Relaxed structures: NaLiZnSe2

In NaLiZnSe2, every Se atom was replaced by S or Te. Each began in the structure of NaLiZnSe2, and the atoms and the lattice relaxed within its symmetry.

NaLiZnSe2 (P3m1), relaxed in HSE06 (VASP):
{"group": "P3m1", "cell": {"a": 4.144, "c": 7.107}, "sites": [["Li", "1b", "1/3", "2/3", 0.3313], ["Na", "1a", 0, 0, 0.0002], ["Se", "1b", "1/3", "2/3", 0.7085], ["Se", "1c", "2/3", "1/3", 0.2402], ["Zn", "1c", "2/3", "1/3", 0.5829]]}

NaLiZnSe2 (P3m1), relaxed in PBEsol (VASP):
{"group": "P3m1", "cell": {"a": 4.112, "c": 7.043}, "sites": [["Li", "1b", "1/3", "2/3", 0.3343], ["Na", "1a", 0, 0, 0.9982], ["Se", "1b", "1/3", "2/3", 0.7101], ["Se", "1c", "2/3", "1/3", 0.2386], ["Zn", "1c", "2/3", "1/3", 0.582]]}

NaLiZnSe2 (P3m1), relaxed in r2SCAN (VASP):
{"group": "P3m1", "cell": {"a": 4.135, "c": 7.039}, "sites": [["Li", "1b", "1/3", "2/3", 0.3322], ["Na", "1a", 0, 0, 0.9971], ["Se", "1b", "1/3", "2/3", 0.7112], ["Se", "1c", "2/3", "1/3", 0.2391], ["Zn", "1c", "2/3", "1/3", 0.5835]]}

NaLiZnS2 (P3m1), relaxed in HSE06 (VASP):
{"group": "P3m1", "cell": {"a": 3.954, "c": 6.799}, "sites": [["Li", "1b", "1/3", "2/3", 0.3273], ["Na", "1a", 0, 0, 0.9996], ["S", "1b", "1/3", "2/3", 0.7062], ["S", "1c", "2/3", "1/3", 0.2446], ["Zn", "1c", "2/3", "1/3", 0.5855]]}

NaLiZnS2 (P3m1), relaxed in r2SCAN (VASP):
{"group": "P3m1", "cell": {"a": 3.939, "c": 6.736}, "sites": [["Li", "1b", "1/3", "2/3", 0.3306], ["Na", "1a", 0, 0, 0.9966], ["S", "1b", "1/3", "2/3", 0.7079], ["S", "1c", "2/3", "1/3", 0.2431], ["Zn", "1c", "2/3", "1/3", 0.585]]}

NaLiZnTe2 (P3m1), relaxed in PBEsol (VASP):
{"group": "P3m1", "cell": {"a": 4.423, "c": 7.561}, "sites": [["Li", "1b", "1/3", "2/3", 0.3392], ["Na", "1a", 0, 0, 0.9992], ["Te", "1b", "1/3", "2/3", 0.7122], ["Te", "1c", "2/3", "1/3", 0.2335], ["Zn", "1c", "2/3", "1/3", 0.5791]]}

NaLiZnS2 (P3m1), held on the lattice of NaLiZnSe2, relaxed in HSE06 (VASP):
{"group": "P3m1", "cell": {"a": 4.145, "c": 7.104}, "sites": [["Li", "1b", "1/3", "2/3", 0.331], ["Na", "1a", 0, 0, 0.0118], ["S", "1b", "1/3", "2/3", 0.6899], ["S", "1c", "2/3", "1/3", 0.2501], ["Zn", "1c", "2/3", "1/3", 0.5803]]}

NaLiZnS2 (P3m1), held on the lattice of NaLiZnSe2, relaxed in PBEsol (VASP):
{"group": "P3m1", "cell": {"a": 4.112, "c": 7.043}, "sites": [["Li", "1b", "1/3", "2/3", 0.3327], ["Na", "1a", 0, 0, 0.0073], ["S", "1b", "1/3", "2/3", 0.6924], ["S", "1c", "2/3", "1/3", 0.2503], ["Zn", "1c", "2/3", "1/3", 0.5804]]}

NaLiZnS2 (P3m1), held on the lattice of NaLiZnSe2, relaxed in r2SCAN (VASP):
{"group": "P3m1", "cell": {"a": 4.135, "c": 7.039}, "sites": [["Li", "1b", "1/3", "2/3", 0.3326], ["Na", "1a", 0, 0, 0.0057], ["S", "1b", "1/3", "2/3", 0.6942], ["S", "1c", "2/3", "1/3", 0.2499], ["Zn", "1c", "2/3", "1/3", 0.5808]]}
